Relaxed surfaces of Y2CrO6 (C2/c)

Miller indices refer to the conventional cell with roughly a = 13.3 Å, b = 4.3 Å, c = 8.1 Å, beta = 108.2°. A slab's termination, or an adsorbate's site, needn't be the most stable one. Unless it was free, the lattice is the bulk crystal's, which may come from another functional.

A (310) slab with H added as an adsorbate (Cr6HO36Y12, net moment 1 μB), relaxed in r2SCAN with the first 17 atoms held:
55
Lattice="8.1081 0 0 2.1096 9.0387 0 0 0 24.269" pbc="T T F"
O 8.374 8.411 6.392
O 6.129 2.386 7.023
O 5.376 6.426 7.043
O 2.778 6.242 7.155
O 3.847 8.699 7.196
O 2.088 2.306 7.412
O 8.14 6.042 7.729
Cr 4.044 7.153 7.675
Cr 8.207 7.705 7.804
Y 8.121 1.499 7.851
Y 4.179 1.662 7.898
Y 6.198 4.439 7.929
Y 2.008 4.373 8.129
O 6.849 8.334 8.546
O 8.113 3.568 8.728
O 4.123 3.774 8.692
O 9.474 8.228 8.746
O 4.147 7.14 9.329
O 6.079 1.832 9.465
O 0.708 0.735 9.966
O 3.414 0.696 10.025
O 6.15 5.274 10.057
O 2.06 5.507 10.13
O 2.114 3.145 10.475
Cr 2.06 1.498 10.634
Y 6.081 7.457 10.81
Y 2.171 7.585 10.805
Y 4.075 4.64 10.865
Y 8.169 4.562 10.898
Cr 6.062 1.668 11.073
O 6.009 0.093 11.452
O 8.178 6.684 11.571
O 4.747 2.425 11.717
O 7.412 2.357 11.736
O 4.096 6.746 11.786
O 2.007 1.293 12.327
O 6.22 4.878 12.694
O 2.124 8.483 13.021
O 8.916 3.899 13.086
O 6.097 8.265 13.078
O 3.426 3.811 13.27
Y 8.239 7.624 13.535
Y 3.753 1.328 13.707
Y 8.353 1.528 13.772
Y 4.031 7.511 13.827
Cr 2.078 4.384 14.045
O 2.134 6.042 14.191
Cr 6.308 4.9 14.331
O 6.018 0.779 14.449
O 1.999 0.565 14.725
O 7.543 5.908 14.78
O 6.582 3.375 14.875
O 4.935 5.616 14.895
H 6.056 1.347 15.231
O 1.931 3.569 15.405
